Relaxed structures: Pnma Cs2S(101) on R3m Sb2TeSe2(0001)

2 cells of Cs2S(101) on 10 of Sb2TeSe2(0001), with [010] along [41-50]; the film is strained by +4.0% and −2.0% in the plane and −0.8% along its normal. The learned potential PET-MAD placed the film on the substrate, for up to three pairs of terminations. DFT then relaxed up to 6 Å on each side of the interface, with the rest of the substrate held and the rest of the film rigid, and the same atoms of each slab alone.

The interface (48 Cs, 24 S, 60 Sb, 60 Se and 30 Te atoms), relaxed in r2SCAN+rVV10:
222
Lattice="-2.0567 10.6871 0 -12.3404 -7.1247 0 0 0 64" pbc="T T F"
Se -12.335 -4.75 7.254
Se -10.279 -1.188 7.254
Se -6.165 -1.188 7.254
Se -12.335 2.375 7.254
Se -8.222 2.375 7.254
Se -4.108 2.375 7.254
Se -10.279 5.937 7.254
Se -6.165 5.937 7.254
Se -2.052 5.937 7.254
Se -4.108 9.499 7.254
Sb -10.281 -3.563 8.749
Sb -12.338 -0.001 8.749
Sb -8.225 0 8.749
Sb -4.111 0 8.749
Sb -14.395 3.562 8.749
Sb -10.281 3.562 8.749
Sb -6.168 3.562 8.749
Sb -2.054 3.562 8.749
Sb -8.225 7.124 8.749
Sb -4.111 7.124 8.749
Se -10.278 -5.935 10.58
Se -12.335 -2.372 10.58
Se -8.221 -2.373 10.58
Se -4.108 -2.373 10.58
Se -10.278 1.19 10.58
Se -6.165 1.19 10.58
Se -2.051 1.19 10.58
Se -8.221 4.752 10.58
Se -4.108 4.752 10.58
Se -2.051 8.315 10.58
Sb -12.34 -4.75 12.428
Sb -8.227 -4.75 12.428
Sb -10.284 -1.187 12.428
Sb -6.17 -1.187 12.428
Sb -2.057 -1.187 12.428
Sb -12.34 2.375 12.428
Sb -8.227 2.375 12.428
Sb -4.113 2.375 12.428
Sb -6.17 5.937 12.428
Sb -2.057 5.937 12.428
Te -10.284 -3.562 14.198
Te -6.17 -3.562 14.198
Te -12.34 0 14.198
Te -8.227 0 14.198
Te -4.114 0 14.198
Te 0 0 14.198
Te -10.284 3.562 14.198
Te -6.17 3.562 14.198
Te -2.057 3.562 14.198
Te -4.113 7.125 14.198
Se -10.284 -5.937 17.186
Se -12.34 -2.375 17.186
Se -8.227 -2.375 17.186
Se -4.113 -2.375 17.186
Se -10.284 1.188 17.186
Se -6.17 1.188 17.186
Se -2.057 1.188 17.186
Se -8.227 4.75 17.186
Se -4.114 4.75 17.186
Se -2.057 8.312 17.186
Sb -12.34 -4.75 18.693
Sb -8.227 -4.75 18.693
Sb -10.284 -1.187 18.693
Sb -6.17 -1.187 18.693
Sb -2.057 -1.187 18.693
Sb -12.34 2.375 18.693
Sb -8.227 2.375 18.693
Sb -4.113 2.375 18.693
Sb -6.17 5.937 18.693
Sb -2.057 5.937 18.693
Se -10.284 -3.562 20.5
Se -6.17 -3.562 20.5
Se -12.34 0 20.5
Se -8.227 0 20.5
Se -4.114 0 20.5
Se 0 0 20.5
Se -10.284 3.562 20.5
Se -6.17 3.562 20.5
Se -2.057 3.562 20.5
Se -4.113 7.125 20.5
Sb -10.284 -5.937 22.347
Sb -12.34 -2.375 22.347
Sb -8.227 -2.375 22.347
Sb -4.113 -2.375 22.347
Sb -10.284 1.188 22.347
Sb -6.17 1.188 22.347
Sb -2.057 1.188 22.347
Sb -8.227 4.75 22.347
Sb -4.114 4.75 22.347
Sb -2.057 8.312 22.347
Te -12.34 -4.75 24.117
Te -8.227 -4.75 24.117
Te -10.284 -1.187 24.117
Te -6.17 -1.187 24.117
Te -2.057 -1.187 24.117
Te -12.34 2.375 24.117
Te -8.227 2.375 24.117
Te -4.113 2.375 24.117
Te -6.17 5.937 24.117
Te -2.057 5.937 24.117
Se -10.284 -3.562 27.105
Se -6.17 -3.562 27.105
Se -12.34 0 27.105
Se -8.227 0 27.105
Se -4.114 0 27.105
Se 0 0 27.105
Se -10.284 3.562 27.105
Se -6.17 3.562 27.105
Se -2.057 3.562 27.105
Se -4.113 7.125 27.105
Sb -10.284 -5.937 28.612
Sb -12.34 -2.375 28.612
Sb -8.227 -2.375 28.612
Sb -4.113 -2.375 28.612
Sb -10.284 1.188 28.612
Sb -6.17 1.188 28.612
Sb -2.057 1.188 28.612
Sb -8.227 4.75 28.612
Sb -4.114 4.75 28.612
Sb -2.057 8.312 28.612
Se -6.179 5.946 30.442
Se -2.031 5.925 30.438
Se -12.331 -4.743 30.459
Se -10.281 -1.198 30.469
Se -6.173 -1.169 30.465
Se -2.055 -1.171 30.463
Se -12.355 2.376 30.475
Se -8.245 2.38 30.461
Se -4.11 2.38 30.467
Se -10.301 5.924 30.451
Sb -6.192 -3.551 32.23
Sb -4.076 7.086 32.191
Sb -10.295 -3.548 32.302
Sb -12.355 0.018 32.275
Sb -8.254 0.006 32.257
Sb -4.089 0.009 32.26
Sb -0.016 0.014 32.318
Sb -2.049 3.514 32.307
Sb -10.298 3.564 32.263
Sb -6.132 3.613 32.27
Te -6.142 8.232 33.945
Te -6.195 1.224 34.004
Te -8.249 4.777 34.022
Te -2.091 8.305 34.029
Te -10.292 -5.937 34.089
Te -12.348 -2.362 34.068
Te -8.215 -2.359 34.064
Te -10.301 1.192 34.065
Te -2.067 1.167 34.139
Te -4.057 4.778 34.056
Cs -4.72 -0.572 36.963
Cs -6.047 3.919 37.105
Cs -12.627 -4.228 37.609
Cs -13.65 0.995 37.866
S -1.622 -0.152 38.074
S -2.912 5.097 38.054
Cs -9.701 -0.98 38.77
Cs -10.88 4.343 38.771
Cs -5.08 7.491 39.245
Cs -3.761 2.154 39.508
S -6.534 -0.251 39.56
S -7.711 4.99 39.594
S -10.457 -3.907 40.761
S -11.462 1.387 40.8
Cs -0.233 0.12 41.107
Cs -1.308 5.456 41.063
Cs -7.012 -3.223 41.331
Cs -8.033 2.082 41.408
Cs -5.366 4.881 41.997
Cs -4.323 -0.481 42.058
S -3.876 7.858 42.532
S -2.831 2.531 42.663
Cs -9.916 -1.151 42.881
Cs -10.944 4.193 42.881
Cs -12.188 -4.146 43.872
Cs -13.217 1.198 43.872
S -6.877 -0.745 44.338
S -7.906 4.598 44.338
Cs -5.338 2.236 44.827
Cs -6.367 7.58 44.827
Cs -1.867 -0.077 45.33
Cs -2.896 5.266 45.33
Cs -8.298 -3.693 45.653
Cs -9.327 1.65 45.653
S -11.822 -1.311 45.769
S -12.851 4.033 45.769
S -3.268 2.432 47.503
S -4.297 7.775 47.503
Cs -5.756 -0.533 47.619
Cs -6.784 4.81 47.619
Cs -12.193 -4.15 47.939
Cs -13.222 1.194 47.939
Cs -9.746 -1.116 48.443
Cs -10.774 4.227 48.443
S -7.182 -3.479 48.935
S -8.21 1.865 48.935
Cs -1.868 -0.078 49.399
Cs -2.897 5.265 49.399
Cs -5.169 2.27 50.39
Cs -6.198 7.614 50.39
S -12.199 -1.454 50.856
S -13.227 3.889 50.856
Cs -9.664 -3.799 51.326
Cs -10.692 1.545 51.326
Cs -7.202 -0.833 52.062
Cs -1.3 2.68 52.141
Cs -8.23 4.51 52.062
Cs -2.328 8.024 52.141
S -3.711 -0.256 52.462
S -4.739 5.087 52.462
S -7.591 -3.685 54.037
Cs -10.943 -1.168 53.984
S -8.619 1.658 54.037
Cs -11.971 4.176 53.984
Cs -5.361 2.219 54.402
Cs -6.389 7.563 54.402
S -12.232 -4.186 55.201
S -13.26 1.157 55.201
Cs -1.341 -0.072 55.304
Cs -2.37 5.271 55.304
Cs -9.38 -3.524 56.704
Cs -10.409 1.82 56.704

The strained slab of Pnma Cs2S(101) alone (48 Cs and 24 S atoms), relaxed in r2SCAN+rVV10:
72
Lattice="-2.0567 10.6871 0 -12.3404 -7.1247 0 0 0 33.6" pbc="T T F"
Cs -4.611 -0.679 6.806
Cs -5.648 4.66 6.811
Cs -12.687 -4.138 8.211
S -1.776 -0.028 8.236
Cs -13.714 1.201 8.202
S -2.813 5.315 8.24
Cs -9.696 -1.063 9.07
Cs -10.73 4.282 9.069
S -6.425 -0.516 9.436
S -7.46 4.828 9.44
Cs -4.097 2.304 9.518
Cs -5.132 7.653 9.518
S -10.34 -3.951 10.944
S -11.372 1.391 10.941
Cs -0.383 0.225 11.313
Cs -1.418 5.575 11.315
Cs -6.855 -3.366 11.384
Cs -7.886 1.977 11.379
Cs -4.372 -0.409 12.139
Cs -5.398 4.932 12.137
S -2.855 2.59 12.67
S -3.885 7.934 12.671
Cs -9.905 -1.13 13.023
Cs -10.933 4.213 13.023
Cs -12.177 -4.126 14.014
Cs -13.206 1.218 14.014
S -6.866 -0.725 14.481
S -7.894 4.618 14.481
Cs -5.327 2.256 14.97
Cs -6.356 7.6 14.97
Cs -1.856 -0.057 15.472
Cs -2.884 5.286 15.472
Cs -8.287 -3.673 15.796
Cs -9.315 1.671 15.796
S -11.811 -1.29 15.912
S -12.84 4.053 15.912
S -3.257 2.452 17.646
S -4.285 7.795 17.646
Cs -5.745 -0.513 17.762
Cs -6.773 4.83 17.762
Cs -12.182 -4.13 18.082
Cs -13.21 1.214 18.082
Cs -9.735 -1.096 18.585
Cs -10.763 4.248 18.585
S -7.171 -3.458 19.078
S -8.199 1.885 19.078
Cs -1.857 -0.058 19.541
Cs -2.885 5.285 19.541
Cs -5.158 2.29 20.532
Cs -6.187 7.634 20.532
S -12.187 -1.434 20.998
S -13.216 3.909 20.998
Cs -9.652 -3.778 21.469
Cs -10.681 1.565 21.469
Cs -7.191 -0.813 22.205
Cs -8.219 4.531 22.205
Cs -1.288 2.7 22.284
Cs -2.317 8.044 22.284
S -3.699 -0.236 22.604
S -4.728 5.107 22.604
Cs -10.932 -1.147 24.126
Cs -11.96 4.196 24.126
S -7.58 -3.665 24.179
S -8.608 1.678 24.179
Cs -5.349 2.239 24.544
Cs -6.378 7.583 24.544
S -12.221 -4.166 25.344
S -13.249 1.178 25.344
Cs -1.33 -0.052 25.446
Cs -2.358 5.292 25.446
Cs -9.369 -3.504 26.847
Cs -10.397 1.84 26.847

The interface (48 Cs, 24 S, 60 Sb, 60 Se and 30 Te atoms), relaxed in r2SCAN+rVV10:
222
Lattice="-2.0567 10.6871 0 -12.3404 -7.1247 0 0 0 64.8" pbc="T T F"
Se -12.335 -4.75 6.867
Se -10.279 -1.188 6.867
Se -6.165 -1.188 6.867
Se -12.335 2.375 6.867
Se -8.222 2.375 6.867
Se -4.108 2.375 6.867
Se -10.279 5.937 6.867
Se -6.165 5.937 6.867
Se -2.052 5.937 6.867
Se -4.108 9.499 6.867
Sb -10.281 -3.563 8.362
Sb -12.338 -0.001 8.362
Sb -8.225 0 8.362
Sb -4.111 0 8.362
Sb -14.395 3.562 8.362
Sb -10.281 3.562 8.362
Sb -6.168 3.562 8.362
Sb -2.054 3.562 8.362
Sb -8.225 7.124 8.362
Sb -4.111 7.124 8.362
Se -10.278 -5.935 10.193
Se -12.335 -2.372 10.193
Se -8.221 -2.373 10.193
Se -4.108 -2.373 10.193
Se -10.278 1.19 10.193
Se -6.165 1.19 10.193
Se -2.051 1.19 10.193
Se -8.221 4.752 10.193
Se -4.108 4.752 10.193
Se -2.051 8.315 10.193
Sb -12.34 -4.75 12.042
Sb -8.227 -4.75 12.042
Sb -10.284 -1.187 12.042
Sb -6.17 -1.187 12.042
Sb -2.057 -1.187 12.042
Sb -12.34 2.375 12.042
Sb -8.227 2.375 12.042
Sb -4.113 2.375 12.042
Sb -6.17 5.937 12.042
Sb -2.057 5.937 12.042
Te -10.284 -3.562 13.811
Te -6.17 -3.562 13.811
Te -12.34 0 13.811
Te -8.227 0 13.811
Te -4.114 0 13.811
Te 0 0 13.811
Te -10.284 3.562 13.811
Te -6.17 3.562 13.811
Te -2.057 3.562 13.811
Te -4.113 7.125 13.811
Se -10.284 -5.937 16.8
Se -12.34 -2.375 16.8
Se -8.227 -2.375 16.8
Se -4.113 -2.375 16.8
Se -10.284 1.188 16.8
Se -6.17 1.188 16.8
Se -2.057 1.188 16.8
Se -8.227 4.75 16.8
Se -4.114 4.75 16.8
Se -2.057 8.312 16.8
Sb -12.34 -4.75 18.306
Sb -8.227 -4.75 18.306
Sb -10.284 -1.187 18.306
Sb -6.17 -1.187 18.306
Sb -2.057 -1.187 18.306
Sb -12.34 2.375 18.306
Sb -8.227 2.375 18.306
Sb -4.113 2.375 18.306
Sb -6.17 5.937 18.306
Sb -2.057 5.937 18.306
Se -10.284 -3.562 20.113
Se -6.17 -3.562 20.113
Se -12.34 0 20.113
Se -8.227 0 20.113
Se -4.114 0 20.113
Se 0 0 20.113
Se -10.284 3.562 20.113
Se -6.17 3.562 20.113
Se -2.057 3.562 20.113
Se -4.113 7.125 20.113
Sb -10.284 -5.937 21.961
Sb -12.34 -2.375 21.961
Sb -8.227 -2.375 21.961
Sb -4.113 -2.375 21.961
Sb -10.284 1.188 21.961
Sb -6.17 1.188 21.961
Sb -2.057 1.188 21.961
Sb -8.227 4.75 21.961
Sb -4.114 4.75 21.961
Sb -2.057 8.312 21.961
Te -12.34 -4.75 23.73
Te -8.227 -4.75 23.73
Te -10.284 -1.187 23.73
Te -6.17 -1.187 23.73
Te -2.057 -1.187 23.73
Te -12.34 2.375 23.73
Te -8.227 2.375 23.73
Te -4.113 2.375 23.73
Te -6.17 5.937 23.73
Te -2.057 5.937 23.73
Se -10.284 -3.562 26.719
Se -6.17 -3.562 26.719
Se -12.34 0 26.719
Se -8.227 0 26.719
Se -4.114 0 26.719
Se 0 0 26.719
Se -10.284 3.562 26.719
Se -6.17 3.562 26.719
Se -2.057 3.562 26.719
Se -4.113 7.125 26.719
Sb -10.284 -5.937 28.225
Sb -12.34 -2.375 28.225
Sb -8.227 -2.375 28.225
Sb -4.113 -2.375 28.225
Sb -10.284 1.188 28.225
Sb -6.17 1.188 28.225
Sb -2.057 1.188 28.225
Sb -8.227 4.75 28.225
Sb -4.114 4.75 28.225
Sb -2.057 8.312 28.225
Se -12.344 -4.744 30.072
Se -10.281 -1.183 30.07
Se -6.184 -1.194 30.073
Se -2.064 -1.179 30.073
Se -12.34 2.39 30.078
Se -8.236 2.365 30.069
Se -4.129 2.372 30.077
Se -10.258 5.923 30.063
Se -6.175 5.938 30.082
Se -2.066 5.956 30.068
Sb -10.235 -3.557 31.814
Sb -2.059 3.586 31.823
Sb -6.162 -3.554 31.924
Sb -12.334 0.018 31.868
Sb -8.23 -0.009 31.906
Sb -4.14 0.002 31.864
Sb -0.017 0.012 31.866
Sb -10.276 3.555 31.88
Sb -6.207 3.56 31.852
Sb -4.132 7.138 31.88
Te -10.269 -5.921 33.624
Te -12.286 -2.407 33.573
Te -2.114 1.232 33.612
Te -4.162 4.738 33.612
Te -8.237 -2.38 33.677
Te -4.113 -2.361 33.689
Te -10.295 1.183 33.674
Te -6.184 1.192 33.663
Te -8.234 4.747 33.682
Te -2.067 8.309 33.658
Cs -1.962 5.55 36.508
Cs -0.214 0.23 36.615
Cs -6.087 6.191 37.465
Cs -4.749 0.619 37.601
S -3.293 8.151 38.129
S -2.01 2.708 38.174
Cs -8.759 -0.341 38.621
Cs -9.8 4.967 38.681
S -6.202 -2.553 39.28
S -7.165 2.775 39.292
Cs -1.582 5.807 40.086
Cs -0.599 0.363 40.169
Cs -4.108 2.944 40.822
Cs -5.221 8.243 40.886
S -11.928 4.496 41.442
S -10.907 -0.821 41.45
Cs -9.477 2.173 41.745
Cs -8.466 -3.163 41.755
Cs -6.086 -0.138 42.287
Cs -7.096 5.148 42.306
Cs -12.326 -3.836 42.599
Cs -13.338 1.502 42.654
S -2.617 0.405 42.797
S -3.646 5.748 42.797
S -6.404 -2.978 44.531
S -7.432 2.366 44.531
Cs -9.92 -0.599 44.647
Cs -10.948 4.744 44.647
Cs -4.017 2.909 44.967
Cs -5.045 8.253 44.967
Cs -0.541 0.599 45.471
Cs -1.569 5.943 45.471
S -11.346 -3.544 45.963
S -12.374 1.799 45.963
Cs -6.032 -0.144 46.427
Cs -7.06 5.199 46.427
Cs -8.305 -3.139 47.418
Cs -9.333 2.204 47.418
S -2.993 0.261 47.884
S -4.022 5.604 47.884
Cs -1.455 3.243 48.373
Cs -2.483 8.586 48.373
Cs -11.352 -0.852 48.876
Cs -12.381 4.491 48.876
Cs -5.443 2.657 49.199
Cs -6.471 8 49.199
S -7.939 -0.304 49.315
S -8.967 5.039 49.315
S -11.725 -3.687 51.049
S -12.753 1.657 51.049
Cs -1.872 0.473 51.165
Cs -2.901 5.817 51.165
Cs -8.237 -3.128 51.449
Cs -9.265 2.216 51.449
Cs -5.766 -0.115 51.955
Cs -6.794 5.229 51.955
S -4.3 2.869 52.378
S -5.328 8.212 52.378
Cs -11.247 -0.86 52.937
Cs -12.275 4.484 52.937
Cs -1.374 3.254 53.977
Cs -2.402 8.598 53.977
S -8.145 -0.408 54.366
S -9.173 4.935 54.366
Cs -5.465 -2.734 54.973
Cs -6.494 2.609 54.973
Cs -9.427 -3.448 55.695
Cs -10.455 1.896 55.695
S -11.819 -6.254 56.021
S -12.848 -0.91 56.021
Cs -12.936 -3.675 57.884
Cs -13.965 1.668 57.884

The strained slab of Pnma Cs2S(101) alone (48 Cs and 24 S atoms), relaxed in r2SCAN+rVV10:
72
Lattice="-2.0567 10.6871 0 -12.3404 -7.1247 0 0 0 35.84" pbc="T T F"
Cs -1.429 0.047 7.09
Cs -2.465 5.39 7.093
S -2.451 2.66 8.829
S -3.494 8.004 8.828
Cs -5.236 0.552 9.008
Cs -6.279 5.905 8.992
Cs -9.031 -0.34 9.889
Cs -10.056 5.003 9.897
S -6.372 -2.538 10.363
S -7.394 2.807 10.36
Cs -0.67 0.442 10.904
Cs -1.698 5.792 10.901
Cs -4.206 2.951 11.863
Cs -5.241 8.288 11.869
S -11.121 -0.8 12.456
S -12.15 4.541 12.458
Cs -8.642 -3.133 12.872
Cs -9.665 2.211 12.868
Cs -6.139 -0.171 13.382
Cs -7.167 5.168 13.382
Cs -12.5 -3.807 13.653
Cs -13.526 1.537 13.656
S -2.664 0.419 13.765
S -3.693 5.762 13.765
S -6.45 -2.964 15.499
S -7.479 2.38 15.499
Cs -9.966 -0.585 15.615
Cs -10.995 4.758 15.615
Cs -4.064 2.923 15.935
Cs -5.092 8.267 15.935
Cs -0.588 0.613 16.439
Cs -1.616 5.957 16.439
S -11.393 -3.531 16.931
S -12.421 1.813 16.931
Cs -6.079 -0.13 17.395
Cs -7.107 5.213 17.395
Cs -8.352 -3.126 18.386
Cs -9.38 2.218 18.386
S -3.04 0.275 18.852
S -4.069 5.618 18.852
Cs -1.502 3.256 19.341
Cs -2.53 8.6 19.341
Cs -11.399 -0.839 19.844
Cs -12.428 4.505 19.844
Cs -5.49 2.671 20.167
Cs -6.518 8.014 20.167
S -7.986 -0.29 20.283
S -9.014 5.053 20.283
S -11.772 -3.673 22.017
S -12.8 1.671 22.017
Cs -1.919 0.487 22.133
Cs -2.947 5.83 22.133
Cs -8.284 -3.114 22.417
Cs -9.312 2.23 22.417
Cs -5.813 -0.101 22.922
Cs -6.841 5.243 22.922
S -4.347 2.883 23.346
S -5.375 8.226 23.346
Cs -11.294 -0.846 23.905
Cs -12.322 4.497 23.905
Cs -1.421 3.268 24.945
Cs -2.449 8.611 24.945
S -8.192 -0.395 25.334
S -9.22 4.949 25.334
Cs -5.512 -2.72 25.942
Cs -6.541 2.623 25.942
Cs -9.474 -3.434 26.663
Cs -10.502 1.91 26.663
S -11.866 -6.24 26.989
S -12.895 -0.897 26.989
Cs -12.983 -3.661 28.852
Cs -14.011 1.682 28.852
